Relaxed crystal structures

CaHgO2 (R-3m), relaxed in r2SCAN:
{"group": "R-3m", "cell": {"a": 3.575, "c": 18.698}, "sites": [["Hg", "3a", 0, 0, 0], ["Ca", "3b", 0, 0, 0.5], ["O", "6c", 0, 0, 0.1052]]}

SrHgS2 (R-3m), relaxed in r2SCAN:
{"group": "R-3m", "cell": {"a": 4.578, "c": 22.408}, "sites": [["Hg", "3a", 0, 0, 0], ["Sr", "3b", 0, 0, 0.5], ["S", "6c", 0, 0, 0.1028]]}

SrHgS2 (Pnnm), relaxed in r2SCAN:
{"group": "Pnnm", "cell": {"a": 6.775, "b": 7.543, "c": 4.419}, "sites": [["Sr", "2a", 0, 0, 0], ["Hg", "2c", 0, 0.5, 0], ["S", "4g", 0.2764, 0.3132, 0]]}

SrHgO2 (R-3m), relaxed in r2SCAN:
{"group": "R-3m", "cell": {"a": 3.834, "c": 19.059}, "sites": [["Sr", "3a", 0, 0, 0], ["Hg", "3b", 0, 0, 0.5], ["O", "6c", 0, 0, 0.3969]]}

MgHgO2 (R-3m), relaxed in r2SCAN:
{"group": "R-3m", "cell": {"a": 3.199, "c": 18.043}, "sites": [["Hg", "3a", 0, 0, 0], ["Mg", "3b", 0, 0, 0.5], ["O", "6c", 0, 0, 0.1095]]}

CaYAgHgO4 (P2/m), relaxed in r2SCAN:
{"group": "P2/m", "cell": {"a": 6.117, "b": 3.516, "c": 6.542, "beta": 108.06}, "sites": [["Hg", "1a", 0, 0, 0], ["Ag", "1e", 0.5, 0.5, 0], ["Ca", "1f", 0, 0.5, 0.5], ["Y", "1g", 0.5, 0, 0.5], ["O", "2m", 0.1136, 0, 0.3173], ["O", "2n", 0.6018, 0.5, 0.3282]]}

CaLaAgHgO4 (P2/m), relaxed in r2SCAN:
{"group": "P2/m", "cell": {"a": 6.337, "b": 3.722, "c": 6.457, "beta": 105.83}, "sites": [["Hg", "1a", 0, 0, 0], ["Ag", "1e", 0.5, 0.5, 0], ["Ca", "1f", 0, 0.5, 0.5], ["La", "1g", 0.5, 0, 0.5], ["O", "2m", 0.1046, 0, 0.3168], ["O", "2n", 0.6229, 0.5, 0.3262]]}

SrLaAgHgO4 (P2/m), relaxed in r2SCAN:
{"group": "P2/m", "cell": {"a": 6.62, "b": 3.806, "c": 6.618, "beta": 108.76}, "sites": [["Hg", "1a", 0, 0, 0], ["Ag", "1e", 0.5, 0.5, 0], ["Sr", "1f", 0, 0.5, 0.5], ["La", "1g", 0.5, 0, 0.5], ["O", "2m", 0.1122, 0, 0.3134], ["O", "2n", 0.601, 0.5, 0.3254]]}

CaLaAgHgO4 (P2/c), relaxed in r2SCAN:
{"group": "P2/c", "cell": {"a": 6.614, "b": 7.34, "c": 6.423, "beta": 109.79}, "sites": [["Hg", "2e", 0, 0.8844, 0.25], ["Ag", "2e", 0, 0.3728, 0.25], ["Ca", "2f", 0.5, 0.1278, 0.25], ["La", "2f", 0.5, 0.6251, 0.25], ["O", "4g", 0.3171, 0.8849, 0.3586], ["O", "4g", 0.3264, 0.3717, 0.3547]]}

CaLaHgAuO4 (P2/m), relaxed in r2SCAN:
{"group": "P2/m", "cell": {"a": 6.353, "b": 3.751, "c": 6.373, "beta": 105.59}, "sites": [["Hg", "1a", 0, 0, 0], ["Au", "1e", 0.5, 0.5, 0], ["Ca", "1f", 0, 0.5, 0.5], ["La", "1g", 0.5, 0, 0.5], ["O", "2m", 0.1083, 0, 0.3207], ["O", "2n", 0.6246, 0.5, 0.3248]]}

CaAgHgScO4 (P2/m), relaxed in r2SCAN:
{"group": "P2/m", "cell": {"a": 5.926, "b": 3.321, "c": 6.58, "beta": 110.43}, "sites": [["Hg", "1a", 0, 0, 0], ["Ag", "1e", 0.5, 0.5, 0], ["Ca", "1f", 0, 0.5, 0.5], ["Sc", "1g", 0.5, 0, 0.5], ["O", "2m", 0.1228, 0, 0.3199], ["O", "2n", 0.5798, 0.5, 0.3297]]}
